Relaxed structures: P21/m MoTe2(001) on P63/mmc Al5C3N(0001)

5 cells of MoTe2(001) on 12 of Al5C3N(0001), with [100] along [11-20]; the film is strained by +5.0% and −1.3% in the plane and −1.7% along its normal. The learned potential PET-MAD placed the film on the substrate, for up to three pairs of terminations. DFT then relaxed up to 6 Å on each side of the interface, with the rest of the substrate held and the rest of the film rigid, and the same atoms of each slab alone.

The interface (Al120C72Mo20N24Te40), relaxed in r2SCAN+rVV10:
276
Lattice="-6.6445 0 0 0 -17.263 0 0 0 46.08" pbc="T T F"
Al -4.984 -14.387 6.641
Al -1.662 -14.387 6.641
Al -3.323 -11.51 6.641
Al -0.001 -11.51 6.641
Al -4.984 -8.633 6.641
Al -1.662 -8.633 6.641
Al -3.323 -5.755 6.641
Al -0.001 -5.755 6.641
Al -4.984 -2.878 6.641
Al -1.662 -2.878 6.641
Al -3.323 -0.001 6.641
Al -0.001 -0.001 6.641
C -3.323 -15.346 6.884
C -0.001 -15.346 6.884
C -4.984 -12.469 6.884
C -1.662 -12.469 6.884
C -3.323 -9.591 6.884
C -0.001 -9.591 6.884
C -4.984 -6.714 6.884
C -1.662 -6.714 6.884
C -3.323 -3.837 6.884
C -0.001 -3.837 6.884
C -4.984 -0.96 6.884
C -1.662 -0.96 6.884
Al -6.641 -15.347 8.826
Al -3.319 -15.347 8.826
Al -4.98 -12.47 8.826
Al -1.658 -12.47 8.826
Al -6.641 -9.593 8.826
Al -3.319 -9.593 8.826
Al -4.98 -6.716 8.826
Al -1.658 -6.716 8.826
Al -6.641 -3.839 8.826
Al -3.319 -3.839 8.826
Al -4.98 -0.961 8.826
Al -1.658 -0.961 8.826
C -4.983 -14.388 9.832
C -1.66 -14.388 9.832
C -6.644 -11.51 9.832
C -3.321 -11.51 9.832
C -4.983 -8.633 9.832
C -1.66 -8.633 9.832
C -6.644 -5.756 9.832
C -3.321 -5.756 9.832
C -4.983 -2.879 9.832
C -1.66 -2.879 9.832
C -6.644 -0.002 9.832
C -3.321 -0.002 9.832
Al -4.983 -16.305 10.817
Al -1.661 -16.305 10.817
Al -3.322 -13.428 10.817
Al 0 -13.428 10.817
Al -4.983 -10.551 10.817
Al -1.661 -10.551 10.817
Al -3.322 -7.674 10.817
Al 0 -7.674 10.817
Al -4.983 -4.797 10.817
Al -1.661 -4.797 10.817
Al -3.322 -1.919 10.817
Al 0 -1.919 10.817
C -4.983 -16.304 12.731
C -1.661 -16.304 12.731
C -3.322 -13.427 12.731
C 0 -13.427 12.731
C -4.983 -10.55 12.731
C -1.661 -10.55 12.731
C -3.322 -7.672 12.731
C 0 -7.672 12.731
C -4.983 -4.795 12.731
C -1.661 -4.795 12.731
C -3.322 -1.918 12.731
C 0 -1.918 12.731
Al -4.983 -14.386 13.023
Al -1.661 -14.386 13.023
Al -3.322 -11.509 13.023
Al 0 -11.509 13.023
Al -4.983 -8.632 13.023
Al -1.661 -8.632 13.023
Al -3.322 -5.754 13.023
Al 0 -5.754 13.023
Al -4.983 -2.877 13.023
Al -1.661 -2.877 13.023
Al -3.322 0 13.023
Al 0 0 13.023
Al -4.983 -16.304 15.013
Al -1.661 -16.304 15.013
N -4.983 -14.386 15.013
N -1.661 -14.386 15.013
Al -3.322 -13.427 15.013
Al 0 -13.427 15.013
N -3.322 -11.509 15.013
N 0 -11.509 15.013
Al -4.983 -10.55 15.013
Al -1.661 -10.55 15.013
N -4.983 -8.632 15.013
N -1.661 -8.632 15.013
Al -3.322 -7.672 15.013
Al 0 -7.672 15.013
N -3.322 -5.754 15.013
N 0 -5.754 15.013
Al -4.983 -4.795 15.013
Al -1.661 -4.795 15.013
N -4.983 -2.877 15.013
N -1.661 -2.877 15.013
Al -3.322 -1.918 15.013
Al 0 -1.918 15.013
N -3.322 0 15.013
N 0 0 15.013
Al -4.983 -14.386 17.004
Al -1.661 -14.386 17.004
Al -3.322 -11.509 17.004
Al 0 -11.509 17.004
Al -4.983 -8.632 17.004
Al -1.661 -8.632 17.004
Al -3.322 -5.754 17.004
Al 0 -5.754 17.004
Al -4.983 -2.877 17.004
Al -1.661 -2.877 17.004
Al -3.322 0 17.004
Al 0 0 17.004
C -4.983 -16.304 17.296
C -1.661 -16.304 17.296
C -3.322 -13.427 17.296
C 0 -13.427 17.296
C -4.983 -10.55 17.296
C -1.661 -10.55 17.296
C -3.322 -7.672 17.296
C 0 -7.672 17.296
C -4.983 -4.795 17.296
C -1.661 -4.795 17.296
C -3.322 -1.918 17.296
C 0 -1.918 17.296
Al -4.983 -16.304 19.211
Al -1.661 -16.304 19.211
Al -3.322 -13.427 19.211
Al 0 -13.427 19.211
Al -4.983 -10.55 19.211
Al -1.661 -10.55 19.211
Al -3.322 -7.672 19.211
Al 0 -7.672 19.211
Al -4.983 -4.795 19.211
Al -1.661 -4.795 19.211
Al -3.322 -1.918 19.211
Al 0 -1.918 19.211
C -4.983 -14.386 20.203
C -1.661 -14.386 20.203
C -3.322 -11.509 20.203
C 0 -11.509 20.203
C -4.983 -8.632 20.203
C -1.661 -8.632 20.203
C -3.322 -5.754 20.203
C 0 -5.754 20.203
C -4.983 -2.877 20.203
C -1.661 -2.877 20.203
C -3.322 0 20.203
C 0 0 20.203
Al -6.643 -15.343 21.2
Al -3.321 -15.345 21.201
Al -4.984 -12.468 21.2
Al -1.663 -12.468 21.2
Al -6.643 -9.593 21.198
Al -3.321 -9.59 21.198
Al -4.986 -6.716 21.195
Al -1.661 -6.713 21.196
Al -6.642 -3.837 21.195
Al -3.322 -3.835 21.197
Al -4.985 -0.958 21.198
Al -1.661 -0.959 21.199
C -6.642 -15.342 23.114
C -3.319 -15.347 23.115
C -4.985 -12.468 23.115
C -1.665 -12.468 23.114
C -6.641 -9.594 23.11
C -3.319 -9.588 23.11
C -4.989 -6.717 23.106
C -1.661 -6.711 23.108
C -6.639 -3.837 23.105
C -3.322 -3.834 23.109
C -4.988 -0.957 23.11
C -1.661 -0.96 23.113
Al 0 -17.259 23.427
Al -4.979 -14.386 23.431
Al -1.659 -14.386 23.431
Al -3.324 -11.505 23.428
Al -0.004 -11.51 23.428
Al -4.981 -8.633 23.424
Al -1.656 -8.632 23.421
Al -6.644 -5.751 23.42
Al -3.329 -5.757 23.414
Al -4.986 -2.873 23.423
Al -1.653 -2.882 23.419
Al -3.327 -0.003 23.426
Al -3.318 -15.351 25.327
Al -6.639 -15.342 25.331
Al -4.986 -12.465 25.322
Al -1.665 -12.467 25.326
Al -6.638 -9.59 25.32
Al -3.318 -9.583 25.325
Al -4.99 -6.715 25.318
Al -1.661 -6.709 25.299
Al -6.636 -3.839 25.332
Al -3.322 -3.837 25.293
Al -4.989 -0.961 25.33
Al -1.66 -0.966 25.305
N -3.327 -11.5 25.443
N -4.98 -8.631 25.446
N -1.651 -8.624 25.435
N -3.331 -5.755 25.422
N -0.002 -5.754 25.446
N -4.979 -2.876 25.446
N -1.653 -2.886 25.435
N -3.325 -0.011 25.444
N -0.005 -17.261 25.45
N -4.975 -14.385 25.453
N -1.658 -14.386 25.451
N -0.005 -11.509 25.451
Te -2.643 -16.026 28.746
Te -2.619 -12.615 28.748
Te -2.678 -9.165 28.758
Te -2.619 -5.692 28.76
Te -2.668 -2.23 28.753
Te -6.012 -14.328 29.306
Te -6.002 -10.867 29.306
Te -6.001 -7.428 29.305
Te -6.008 -3.959 29.304
Te -5.993 -0.515 29.301
Mo -1.923 -14.324 30.699
Mo -1.932 -10.889 30.684
Mo -1.931 -7.433 30.684
Mo -1.93 -3.953 30.688
Mo -1.932 -0.496 30.674
Mo -4.362 -16.044 30.837
Mo -4.364 -12.599 30.83
Mo -4.363 -5.695 30.834
Mo -4.366 -2.234 30.847
Mo -4.369 -9.157 30.854
Te -0.284 -16.053 32.159
Te -0.282 -12.598 32.162
Te -0.294 -9.152 32.159
Te -0.29 -5.696 32.151
Te -0.292 -2.23 32.155
Te -3.649 -14.321 32.775
Te -3.636 -10.883 32.778
Te -3.638 -7.418 32.774
Te -3.644 -3.968 32.773
Te -3.63 -0.506 32.772
Te -6.399 -14.328 35.551
Te -6.399 -10.875 35.551
Te -6.399 -7.422 35.551
Te -6.399 -3.97 35.551
Te -6.399 -0.517 35.551
Te -3.052 -16.046 36.162
Te -3.052 -12.594 36.162
Te -3.052 -9.141 36.162
Te -3.052 -5.688 36.162
Te -3.052 -2.236 36.162
Mo -0.473 -16.05 37.484
Mo -0.473 -12.598 37.484
Mo -0.473 -9.145 37.484
Mo -0.473 -5.692 37.484
Mo -0.473 -2.24 37.484
Mo -4.704 -14.319 37.657
Mo -4.704 -10.867 37.657
Mo -4.704 -7.414 37.657
Mo -4.704 -3.961 37.657
Mo -4.704 -0.509 37.657
Te -2.129 -14.319 39.011
Te -2.129 -10.867 39.011
Te -2.129 -7.414 39.011
Te -2.129 -3.962 39.011
Te -2.129 -0.509 39.011
Te -5.437 -16.046 39.59
Te -5.437 -12.593 39.59
Te -5.437 -9.141 39.59
Te -5.437 -5.688 39.59
Te -5.437 -2.236 39.59
